Relaxed structures: I41/amd Sn(100) on P4132 Mo3Al2C(100)

5 cells of Sn(100) on 2 of Mo3Al2C(100), with [01-1] along [010]; the film is strained by +4.9% and −3.9% in the plane and −0.1% along its normal. The learned potential PET-MAD placed the film on the substrate, for up to three pairs of terminations. DFT then relaxed up to 6 Å on each side of the interface, with the rest of the substrate held and the rest of the film rigid, and the same atoms of each slab alone.

The interface (Al28C14Mo42Sn40), relaxed in r2SCAN+rVV10:
124
Lattice="6.8465 0 0 0 13.6929 0 0 0 34.56" pbc="T T F"
Al 5.692 1.255 6.509
Mo 3.247 2.55 6.545
Al 5.692 8.102 6.509
Mo 3.247 9.397 6.545
C 4.316 4.152 6.845
C 4.316 10.998 6.845
Al 0.597 3.223 7.103
Al 0.597 10.07 7.103
Mo 1.369 0.498 7.231
Mo 1.369 7.345 7.231
Mo 5.711 5.453 7.461
Mo 5.711 12.3 7.461
Mo 2.709 4.857 8.05
Mo 2.709 11.704 8.05
Al 3.886 0.49 8.16
Al 3.886 7.337 8.16
C 0.84 5.828 8.389
C 0.84 12.675 8.389
Mo 4.859 3.079 8.695
Mo 4.859 9.926 8.695
Al 2.159 2.248 9.012
Al 2.159 9.094 9.012
Mo 6.521 0.754 9.173
Mo 6.521 7.6 9.173
Mo 0.316 4.384 9.757
Mo 0.316 11.23 9.757
Al 4.653 5.633 9.898
Al 4.653 12.48 9.898
C 6.094 2.552 10.267
Mo 2.025 6.55 10.287
C 6.094 9.398 10.267
Mo 2.025 13.397 10.287
Al 2.97 3.92 10.692
Al 2.97 10.767 10.692
Mo 4.305 1.396 10.861
Mo 4.305 8.243 10.861
Mo 0.875 2.062 11.474
Mo 0.875 8.909 11.474
Al 6.389 6.389 11.592
Al 6.389 13.236 11.592
C 2.567 0.856 11.99
Mo 5.467 3.755 11.99
C 2.567 7.702 11.99
Mo 5.467 10.602 11.99
Al 1.257 4.695 12.397
Al 1.257 11.539 12.398
Mo 3.809 6.081 12.558
Mo 3.807 12.921 12.558
Mo 3.108 2.531 13.191
Mo 3.113 9.379 13.193
Al 5.657 1.252 13.334
Al 5.657 8.1 13.336
C 4.255 4.371 13.676
C 4.258 11.217 13.684
Mo 1.435 0.336 13.765
Mo 1.437 7.185 13.765
Al 0.537 2.955 14.104
Al 0.54 9.8 14.11
Mo 6.115 5.453 14.239
Mo 6.124 12.297 14.236
Mo 2.495 4.811 14.843
Mo 2.49 11.657 14.843
Al 3.954 0.486 15.055
Al 3.955 7.334 15.058
Mo 4.868 3.155 15.236
Mo 4.871 10.008 15.252
C 0.813 5.999 15.56
C 0.807 12.844 15.569
Al 2.241 2.177 15.879
Al 2.243 9.021 15.884
Mo 6.657 1.027 15.956
Mo 6.654 7.862 15.964
Mo 0.37 4.064 16.575
Mo 0.381 10.898 16.587
Al 4.984 5.724 16.761
Al 5.002 12.574 16.751
C 5.878 2.67 17.058
Mo 2.056 6.569 17.104
C 5.888 9.509 17.072
Mo 2.058 13.418 17.102
Al 3.104 3.987 17.378
Al 3.118 10.84 17.374
Mo 4.339 1.459 17.607
Mo 4.344 8.301 17.611
Sn 6.679 0.596 18.97
Sn 6.677 7.401 19.002
Sn 5.297 3.468 19.341
Sn 1.095 4.765 19.297
Sn 1.09 11.656 19.294
Sn 2.297 2.006 19.404
Sn 3.854 6.117 19.432
Sn 2.265 8.874 19.372
Sn 5.316 10.283 19.355
Sn 3.883 12.936 19.423
Sn 6.572 0.679 22.093
Sn 6.607 7.444 22.175
Sn 1.125 4.75 22.34
Sn 1.103 11.698 22.338
Sn 2.487 2.006 22.391
Sn 5.207 3.396 22.393
Sn 3.837 6.173 22.385
Sn 2.457 8.933 22.382
Sn 5.255 10.184 22.391
Sn 3.894 12.953 22.382
Sn 2.88 1.26 25.427
Sn 5.739 2.381 25.423
Sn 1.511 3.999 25.427
Sn 4.369 5.12 25.423
Sn 0.142 6.738 25.427
Sn 3 7.858 25.423
Sn 5.619 9.476 25.427
Sn 1.631 10.597 25.423
Sn 4.249 12.215 25.427
Sn 0.261 13.335 25.423
Sn 6.336 1.178 28.202
Sn 2.276 2.457 28.207
Sn 4.967 3.916 28.202
Sn 0.907 5.196 28.207
Sn 3.598 6.655 28.202
Sn 6.384 7.934 28.207
Sn 2.228 9.393 28.202
Sn 5.015 10.673 28.207
Sn 0.859 12.132 28.202
Sn 3.645 13.411 28.207

The strained slab of I41/amd Sn(100) alone (Sn40), relaxed in r2SCAN+rVV10:
40
Lattice="6.8465 0 0 0 13.6929 0 0 0 21.6" pbc="T T F"
Sn 4.185 1.318 6.365
Sn 1.462 2.716 6.369
Sn 5.554 4.056 6.365
Sn 2.831 5.455 6.368
Sn 0.076 6.795 6.367
Sn 4.2 8.193 6.369
Sn 1.446 9.533 6.367
Sn 5.569 10.931 6.37
Sn 2.815 12.272 6.367
Sn 0.093 13.67 6.369
Sn 0.817 1.431 9.158
Sn 4.826 2.599 9.155
Sn 2.186 4.169 9.157
Sn 6.195 5.337 9.155
Sn 3.555 6.907 9.158
Sn 0.717 8.076 9.156
Sn 4.924 9.646 9.159
Sn 2.086 10.815 9.157
Sn 6.293 12.385 9.158
Sn 3.456 13.553 9.156
Sn 4.244 1.452 12.294
Sn 1.385 2.572 12.297
Sn 5.613 4.19 12.294
Sn 2.755 5.311 12.297
Sn 0.136 6.929 12.294
Sn 4.124 8.05 12.297
Sn 1.505 9.667 12.294
Sn 5.493 10.788 12.297
Sn 2.874 12.406 12.294
Sn 0.016 13.527 12.297
Sn 0.781 1.376 15.077
Sn 4.841 2.655 15.072
Sn 2.151 4.114 15.077
Sn 6.211 5.394 15.072
Sn 3.52 6.853 15.077
Sn 0.734 8.132 15.072
Sn 4.889 9.591 15.077
Sn 2.103 10.871 15.072
Sn 6.258 12.33 15.077
Sn 3.472 13.609 15.072

The interface (Al28C14Mo42Sn40), relaxed in r2SCAN+rVV10:
124
Lattice="6.8465 0 0 0 13.6929 0 0 0 35.84" pbc="T T F"
Al 2.289 1.861 6.945
Al 2.289 8.708 6.945
Mo 6.739 0.859 7.287
Mo 6.739 7.706 7.287
Al 4.651 5.839 7.635
Al 4.651 12.685 7.635
Mo 0.247 4.286 7.781
Mo 0.247 11.133 7.781
C 5.948 2.663 8.047
C 5.948 9.51 8.047
Al 2.976 3.885 8.435
Mo 1.985 6.47 8.428
Al 2.976 10.732 8.435
Mo 1.985 13.317 8.428
Mo 4.394 1.456 8.755
Mo 4.394 8.302 8.755
Mo 0.742 2.014 9.426
Mo 0.742 8.86 9.426
Al 6.348 6.327 9.525
Al 6.348 13.174 9.525
C 2.567 0.933 9.869
Mo 5.465 3.733 9.905
C 2.567 7.78 9.869
Mo 5.465 10.579 9.905
Al 1.282 4.637 10.297
Al 1.282 11.483 10.297
Mo 3.78 6.05 10.462
Mo 3.78 12.896 10.462
Mo 3.1 2.554 11.077
Mo 3.1 9.4 11.077
Al 5.604 1.244 11.229
Al 5.604 8.091 11.229
Mo 1.384 0.321 11.609
C 4.258 4.28 11.586
Mo 1.384 7.167 11.609
C 4.258 11.127 11.586
Al 0.454 2.965 12.023
Al 0.454 9.811 12.023
Mo 5.954 5.47 12.167
Mo 5.954 12.317 12.167
Mo 2.567 4.803 12.786
Mo 2.567 11.649 12.786
Al 3.881 0.457 12.911
Al 3.881 7.304 12.911
Mo 4.797 3.12 13.35
C 0.861 5.986 13.309
Mo 4.796 9.965 13.347
C 0.861 12.832 13.309
Al 2.186 2.177 13.714
Al 2.186 9.023 13.714
Mo 6.509 0.819 13.885
Mo 6.51 7.667 13.885
Mo 0.354 4.277 14.517
Mo 0.352 11.123 14.516
Al 4.663 5.618 14.641
Al 4.662 12.464 14.643
C 6.002 2.549 15.021
Mo 2.029 6.554 15.008
C 6.001 9.397 15.02
Mo 2.027 13.4 15.008
Al 2.922 3.906 15.426
Al 2.921 10.752 15.427
Mo 4.237 1.396 15.526
Mo 4.238 8.246 15.525
Mo 0.881 2.008 16.189
Mo 0.878 8.854 16.19
Al 6.395 6.296 16.359
Al 6.391 13.143 16.361
Mo 5.336 3.729 16.617
Mo 5.337 10.577 16.617
C 2.518 0.875 16.774
C 2.515 7.723 16.776
Mo 3.729 6.088 17.25
Al 1.264 4.407 17.323
Al 1.26 11.254 17.321
Mo 3.729 12.932 17.259
C 3.457 4.163 17.525
C 3.456 11.005 17.526
Al 5.741 1.421 18.01
Al 5.739 8.269 18.01
Mo 3.157 2.308 18.158
Mo 3.157 9.15 18.162
Mo 1.321 0.028 18.307
Mo 1.321 6.875 18.313
Sn 5.904 5.473 19.08
Sn 5.905 12.305 19.086
Sn 3.581 0.237 20.11
Sn 2.047 4.449 20.104
Sn 3.564 7.05 20.109
Sn 2.073 11.335 20.095
Sn 0.763 1.761 20.3
Sn 4.921 3.113 20.295
Sn 0.794 8.645 20.288
Sn 4.916 9.931 20.307
Sn 3.671 0.271 23.106
Sn 3.649 7.04 23.097
Sn 0.895 1.561 23.215
Sn 5.004 3.017 23.235
Sn 2.229 4.343 23.159
Sn 0.945 8.489 23.211
Sn 4.964 9.782 23.244
Sn 2.263 11.268 23.168
Sn 6.404 5.771 23.335
Sn 6.348 12.511 23.335
Sn 3.643 0.322 26.321
Sn 0.784 1.443 26.324
Sn 5.012 3.061 26.321
Sn 2.154 4.181 26.324
Sn 6.381 5.799 26.321
Sn 3.523 6.92 26.324
Sn 0.904 8.538 26.321
Sn 4.892 9.658 26.324
Sn 2.273 11.276 26.321
Sn 6.261 12.397 26.324
Sn 0.18 0.246 29.104
Sn 4.24 1.525 29.099
Sn 1.55 2.985 29.104
Sn 5.61 4.264 29.099
Sn 2.919 5.723 29.104
Sn 0.133 7.002 29.099
Sn 4.288 8.462 29.104
Sn 1.502 9.741 29.099
Sn 5.657 11.2 29.104
Sn 2.871 12.48 29.099

The interface (Al28C14Mo42Sn40), relaxed in r2SCAN+rVV10:
124
Lattice="6.8465 0 0 0 13.6929 0 0 0 35.84" pbc="T T F"
C 4.33 4.23 7.016
C 4.33 11.076 7.016
Mo 1.5 0.388 7.226
Al 0.253 2.833 7.204
Mo 1.5 7.235 7.226
Al 0.253 9.68 7.204
Mo 5.888 5.295 7.477
Mo 5.888 12.141 7.477
Al 4.029 0.559 8.04
Mo 2.732 4.867 7.977
Al 4.029 7.405 8.04
Mo 2.732 11.713 7.977
C 0.856 5.922 8.507
C 0.856 12.769 8.507
Mo 4.791 3.133 8.776
Mo 4.791 9.979 8.776
Al 2.182 2.234 8.916
Al 2.182 9.081 8.916
Mo 6.521 0.841 9.084
Mo 6.521 7.688 9.084
Mo 0.34 4.337 9.728
Mo 0.34 11.183 9.728
Al 4.65 5.666 9.87
Al 4.65 12.513 9.87
C 6.063 2.545 10.306
Mo 2.036 6.544 10.257
C 6.063 9.392 10.306
Mo 2.036 13.391 10.257
Al 2.956 3.916 10.659
Al 2.956 10.763 10.659
Mo 4.283 1.361 10.848
Mo 4.283 8.207 10.848
Mo 0.88 2.046 11.452
Mo 0.88 8.893 11.452
Al 6.393 6.389 11.579
Al 6.393 13.235 11.579
C 2.566 0.843 11.98
Mo 5.467 3.761 11.96
C 2.566 7.689 11.98
Mo 5.467 10.608 11.96
Al 1.254 4.678 12.366
Al 1.254 11.524 12.366
Mo 3.755 5.991 12.491
Mo 3.755 12.837 12.491
Mo 3.094 2.601 13.147
Mo 3.095 9.447 13.148
Al 5.617 1.269 13.279
Al 5.618 8.116 13.278
Mo 1.416 0.326 13.72
C 4.29 4.298 13.701
Mo 1.416 7.175 13.721
C 4.291 11.145 13.702
Al 0.485 2.963 14.073
Al 0.486 9.811 14.075
Mo 6.023 5.484 14.199
Mo 6.024 12.33 14.2
Mo 2.55 4.8 14.883
Mo 2.553 11.645 14.888
Al 3.911 0.493 14.996
Al 3.911 7.341 14.996
Mo 4.819 3.112 15.388
Mo 4.821 9.958 15.39
C 0.808 5.998 15.472
C 0.807 12.843 15.473
Al 2.194 2.189 15.822
Al 2.195 9.035 15.823
Mo 6.516 0.974 15.869
Mo 6.516 7.82 15.869
Mo 0.28 4.159 16.55
Al 4.696 5.605 16.647
Mo 0.284 11.005 16.558
Al 4.697 12.451 16.65
Mo 2.092 6.628 16.94
Mo 2.093 13.476 16.937
C 5.882 2.578 17.178
C 5.887 9.422 17.178
Al 2.796 3.95 17.526
Al 2.802 10.789 17.533
Mo 4.334 1.358 17.728
Mo 4.337 8.206 17.73
Al 6.594 6.322 18.233
Al 6.595 13.18 18.23
Mo 0.771 2 18.267
Mo 0.776 8.835 18.268
Sn 4.09 5.642 19.513
Sn 4.097 12.452 19.519
Sn 0.177 4.21 20.036
Sn 0.205 11.079 20.018
Sn 2.988 2.822 20.059
Sn 2.97 9.628 20.071
Sn 1.673 0.08 20.23
Sn 5.647 1.51 20.272
Sn 1.64 6.892 20.251
Sn 5.66 8.396 20.275
Sn 2.922 2.92 23.049
Sn 0.106 4.175 23.079
Sn 2.874 9.678 23.061
Sn 0.147 11.114 23.061
Sn 1.543 0.154 23.206
Sn 5.615 1.412 23.159
Sn 4.293 5.639 23.247
Sn 1.496 6.912 23.219
Sn 5.655 8.347 23.16
Sn 4.236 12.379 23.247
Sn 1.621 0.269 26.267
Sn 5.61 1.389 26.271
Sn 2.991 3.007 26.267
Sn 0.132 4.128 26.271
Sn 4.36 5.746 26.267
Sn 1.502 6.866 26.271
Sn 5.729 8.484 26.267
Sn 2.871 9.605 26.271
Sn 0.252 11.223 26.267
Sn 4.24 12.344 26.271
Sn 2.219 1.472 29.046
Sn 3.589 4.21 29.046
Sn 4.958 6.949 29.046
Sn 6.327 9.688 29.046
Sn 0.85 12.426 29.046
Sn 5.006 0.193 29.051
Sn 6.375 2.931 29.051
Sn 0.898 5.67 29.051
Sn 2.267 8.408 29.051
Sn 3.636 11.147 29.051
